Relaxed structures: P42/mbc SeO2(100) on P63/mmc MoSe2(0001)

2 cells of SeO2(100) on 9 of MoSe2(0001), with [011] along [11-20]; the film is strained by +4.3% and −1.9% in the plane and +0.4% along its normal. The learned potential PET-MAD placed the film on the substrate, for up to three pairs of terminations. DFT then relaxed up to 6 Å on each side of the interface, with the rest of the substrate held and the rest of the film rigid, and the same atoms of each slab alone.

The interface (36 Mo, 80 O and 112 Se atoms), relaxed in r2SCAN+rVV10:
228
Lattice="9.9299 0 0 -4.9649 8.5995 0 0 0 60.48" pbc="T T F"
Se 1.66 0.955 6.789
Se 4.97 0.955 6.789
Se 8.28 0.955 6.789
Se 0.005 3.822 6.789
Se 3.315 3.822 6.789
Se 6.625 3.822 6.789
Se -1.65 6.688 6.789
Se 1.66 6.688 6.789
Se 4.97 6.688 6.789
Mo 0.003 1.91 8.443
Mo 3.313 1.91 8.443
Mo 6.623 1.91 8.443
Mo -1.652 4.777 8.443
Mo 1.658 4.777 8.443
Mo 4.968 4.777 8.443
Mo -3.307 7.643 8.443
Mo 0.003 7.643 8.443
Mo 3.313 7.643 8.443
Se 1.657 0.954 10.092
Se 4.967 0.954 10.092
Se 8.277 0.954 10.092
Se 0.002 3.82 10.092
Se 3.312 3.82 10.092
Se 6.622 3.82 10.092
Se -1.653 6.687 10.092
Se 1.657 6.687 10.092
Se 4.967 6.687 10.092
Se 0 1.911 13.377
Se 3.31 1.911 13.377
Se 6.62 1.911 13.377
Se -1.655 4.777 13.377
Se 1.655 4.777 13.377
Se 4.965 4.777 13.377
Se -3.31 7.644 13.377
Se 0 7.644 13.377
Se 3.31 7.644 13.377
Mo 1.655 0.956 15.036
Mo 4.965 0.956 15.036
Mo 8.275 0.956 15.036
Mo 0 3.822 15.036
Mo 3.31 3.822 15.036
Mo 6.62 3.822 15.036
Mo -1.655 6.689 15.036
Mo 1.655 6.689 15.036
Mo 4.965 6.689 15.036
Se 0 1.911 16.695
Se 3.31 1.911 16.695
Se 6.62 1.911 16.695
Se -1.655 4.777 16.695
Se 1.655 4.777 16.695
Se 4.965 4.777 16.695
Se -3.31 7.644 16.695
Se 0 7.644 16.695
Se 3.31 7.644 16.695
Se 1.655 0.956 19.94
Se 4.965 0.956 19.94
Se 8.275 0.956 19.94
Se 0 3.822 19.94
Se 3.31 3.822 19.94
Se 6.62 3.822 19.94
Se -1.655 6.689 19.94
Se 1.655 6.689 19.94
Se 4.965 6.689 19.94
Mo 0 1.911 21.599
Mo 3.31 1.911 21.599
Mo 6.62 1.911 21.599
Mo -1.655 4.777 21.599
Mo 1.655 4.777 21.599
Mo 4.965 4.777 21.599
Mo -3.31 7.644 21.599
Mo 0 7.644 21.599
Mo 3.31 7.644 21.599
Se 1.655 0.956 23.258
Se 4.965 0.956 23.258
Se 8.275 0.956 23.258
Se 0 3.822 23.258
Se 3.31 3.822 23.258
Se 6.62 3.822 23.258
Se -1.655 6.689 23.258
Se 1.655 6.689 23.258
Se 4.965 6.689 23.258
Se 0.007 1.874 26.492
Se 3.314 1.868 26.474
Se 6.635 1.872 26.475
Se -1.636 4.747 26.478
Se 1.665 4.743 26.479
Se 4.977 4.753 26.468
Se -3.297 7.611 26.49
Se 0.012 7.603 26.48
Se 3.32 7.614 26.489
Mo 1.665 0.922 28.146
Mo 4.973 0.919 28.127
Mo 0.012 3.787 28.142
Mo 3.331 3.782 28.12
Mo 6.628 3.791 28.119
Mo -1.64 6.653 28.144
Mo 1.667 6.653 28.141
Mo 4.976 6.654 28.14
Mo 8.282 0.922 28.151
Se 0.01 1.88 29.806
Se 3.326 1.879 29.792
Se 6.612 1.891 29.774
Se -1.657 4.733 29.785
Se 1.693 4.728 29.772
Se 4.978 4.738 29.787
Se -3.298 7.607 29.802
Se 0.015 7.618 29.794
Se 3.321 7.602 29.799
O 0.199 5.468 32.155
O 7.861 0.896 32.345
O 5.415 0.907 33.4
O 6.579 3.077 33.428
O -2.149 5.288 33.384
O -1.018 7.474 33.514
Se -0.386 5.729 33.613
Se 7.17 1.34 33.712
Se 0.848 2.071 33.877
O -0.556 2.869 33.852
Se 3.277 6.332 33.983
O 1.847 7.083 34.012
Se 7.051 4.281 34.639
Se 4.571 0.03 34.686
O 3.209 0.955 34.831
O 1.695 3.334 34.802
O 5.636 5.104 34.825
O 4.124 7.612 34.901
O 0.541 1.003 35.316
Se 3.45 3.489 35.293
Se -4.043 7.833 35.275
O 3.062 5.267 35.417
O -1.542 6.344 36.049
O 5.908 2.051 36.053
O 3.374 3.255 36.901
O -4.046 7.625 36.888
O 6.635 0.077 37.564
Se 6.196 1.813 37.636
O 7.982 2.17 37.639
O -0.809 4.374 37.569
Se -1.253 6.112 37.63
O 0.536 6.471 37.641
O 3.818 0.334 37.894
O 6.301 4.638 37.892
Se 2.413 1.11 38.167
Se 4.896 5.41 38.167
Se -1.296 3.251 38.904
Se 1.187 7.551 38.904
O 0.145 2.546 39.175
O 2.627 6.846 39.175
O 1.787 0.03 39.464
O 2.952 2.22 39.493
Se 2.498 3.942 39.469
O 4.269 4.33 39.464
O 5.434 6.52 39.493
Se 4.98 8.242 39.469
O 7.103 1.328 40.094
O -0.344 5.628 40.094
O 2.251 4.088 41.086
O 4.733 8.388 41.086
O 5.08 1.085 41.74
Se 6.852 1.478 41.71
O 6.393 3.198 41.708
O -2.367 5.385 41.74
Se -0.596 5.777 41.71
O -1.054 7.497 41.708
O -0.754 2.873 42.025
O 1.729 7.173 42.025
Se 0.694 2.175 42.283
Se 3.177 6.474 42.283
Se 4.431 0.019 43.036
Se 6.914 4.318 43.036
O 2.982 0.717 43.29
O 5.464 5.016 43.29
O 0.175 1.057 43.61
O 1.34 3.234 43.584
Se 3.11 3.633 43.618
O 2.658 5.357 43.61
O 3.822 7.534 43.584
Se -4.337 7.933 43.618
O 5.957 1.943 44.238
O -1.491 6.243 44.238
O 3.37 3.473 45.233
O -4.077 7.773 45.233
O 6.679 0.074 45.856
Se 6.217 1.791 45.854
O 7.986 2.183 45.883
O -0.769 4.373 45.856
Se -1.231 6.091 45.854
O 0.539 6.483 45.883
O 3.86 0.41 46.185
O 6.342 4.709 46.185
Se 2.413 1.11 46.442
Se 4.896 5.41 46.442
Se -1.296 3.251 47.18
Se 1.187 7.551 47.18
O 0.145 2.546 47.451
O 2.627 6.846 47.451
O 1.796 0.016 47.714
O 4.279 4.316 47.714
O 2.916 2.223 47.791
Se 2.494 3.958 47.777
O 5.399 6.522 47.791
Se 4.977 8.257 47.777
O 7.08 1.225 48.461
O -0.367 5.524 48.461
O 2.256 4.165 49.371
O 4.738 8.464 49.371
O 6.604 3.203 50.011
O -0.844 7.503 50.011
Se 7.033 1.435 50.067
Se -0.414 5.735 50.067
O 5.25 1.212 50.413
O -0.618 3.106 50.416
O -2.197 5.511 50.413
O 1.864 7.405 50.416
Se 0.741 2.225 50.754
Se 3.223 6.525 50.754
Se 6.963 4.264 51.422
Se -0.484 8.564 51.422
O 3.06 0.723 51.59
O 5.543 5.023 51.59
O 0.015 1.112 51.91
O 2.498 5.411 51.91
O 1.385 3.202 52.085
Se 3.156 3.675 52.084
O 3.867 7.502 52.085
Se -4.292 7.975 52.084
O 3.504 3.58 53.632
O -3.944 7.879 53.632

The strained slab of P42/mbc SeO2(100) alone (80 O and 40 Se atoms), relaxed in r2SCAN+rVV10:
120
Lattice="9.9299 0 0 -4.9649 8.5995 0 0 0 35.84" pbc="T T F"
O 7.24 1.403 7.037
O -0.198 5.696 7.042
O 5.113 1.006 8.542
O -2.33 5.303 8.54
Se 6.872 1.505 8.578
Se -0.571 5.802 8.582
O 6.2 3.239 8.736
O -1.243 7.535 8.737
O -0.678 2.822 9.008
O 1.806 7.125 9.01
Se 0.741 2.071 9.194
Se 3.224 6.373 9.195
Se 4.445 0.06 9.883
Se 6.927 4.361 9.882
O 1.519 3.368 10.14
O 4.003 7.668 10.143
O 3.091 0.958 10.192
O 5.575 5.262 10.189
Se 3.293 3.561 10.54
Se -4.152 7.862 10.542
O 0.408 1.038 10.633
O 2.891 5.337 10.631
O 5.935 2 11.247
O -1.514 6.299 11.246
O 3.324 3.324 12.144
O -4.121 7.626 12.146
O 6.622 0.044 12.806
Se 6.192 1.782 12.838
O -0.826 4.343 12.805
Se -1.256 6.081 12.836
O 7.976 2.142 12.886
O 0.527 6.441 12.886
O 3.794 0.318 13.138
O 6.277 4.618 13.138
Se 2.39 1.091 13.415
Se 4.873 5.391 13.415
Se -1.318 3.232 14.152
Se 1.164 7.532 14.152
O 0.122 2.527 14.423
O 2.604 6.827 14.423
O 1.764 0.011 14.712
O 2.929 2.201 14.741
Se 2.475 3.923 14.717
O 4.246 4.311 14.712
O 5.411 6.501 14.741
Se 4.958 8.223 14.717
O 7.081 1.309 15.342
O -0.367 5.608 15.342
O 2.228 4.069 16.334
O 4.711 8.369 16.334
O 5.058 1.066 16.988
Se 6.829 1.458 16.959
O 6.37 3.179 16.956
O -2.39 5.366 16.988
Se -0.618 5.758 16.959
O -1.077 7.478 16.956
O -0.777 2.854 17.273
O 1.706 7.154 17.273
Se 0.671 2.155 17.531
Se 3.154 6.455 17.531
Se 4.409 0 18.284
Se 6.891 4.299 18.284
O 2.959 0.698 18.538
O 5.442 4.997 18.538
O 1.317 3.215 18.832
O 3.799 7.515 18.832
O 0.152 1.038 18.858
Se 3.088 3.614 18.866
O 2.635 5.338 18.858
Se -4.36 7.913 18.866
O 5.934 1.924 19.486
O -1.513 6.223 19.486
O 3.348 3.454 20.481
O -4.1 7.754 20.481
O 6.656 0.055 21.104
Se 6.194 1.772 21.102
O 7.963 2.164 21.131
O -0.792 4.354 21.104
Se -1.253 6.072 21.102
O 0.516 6.464 21.131
O 3.837 0.39 21.433
O 6.319 4.69 21.433
Se 2.39 1.091 21.691
Se 4.873 5.391 21.691
Se -1.318 3.232 22.428
Se 1.164 7.532 22.428
O 0.122 2.527 22.699
O 2.604 6.827 22.699
O 2.894 2.204 23.039
Se 2.471 3.939 23.025
O 4.256 4.297 22.962
O 5.376 6.503 23.039
Se 4.954 8.238 23.025
O -3.191 8.596 22.962
O 7.058 1.206 23.709
O -0.39 5.505 23.709
O 2.233 4.145 24.62
O 4.716 8.445 24.62
Se 7.01 1.416 25.315
O 6.581 3.184 25.259
Se -0.437 5.716 25.315
O -0.866 7.484 25.259
O 5.228 1.193 25.661
O -0.641 3.087 25.664
O -2.22 5.492 25.661
O 1.842 7.386 25.664
Se 0.718 2.206 26.002
Se 3.2 6.506 26.002
Se 6.941 4.245 26.67
Se -0.507 8.545 26.67
O 3.037 0.704 26.838
O 5.52 5.003 26.838
O -0.008 1.093 27.158
O 2.475 5.392 27.158
O 1.362 3.183 27.333
Se 3.133 3.656 27.333
O 3.844 7.483 27.333
Se -4.315 7.956 27.333
O 3.481 3.561 28.881
O -3.966 7.86 28.881
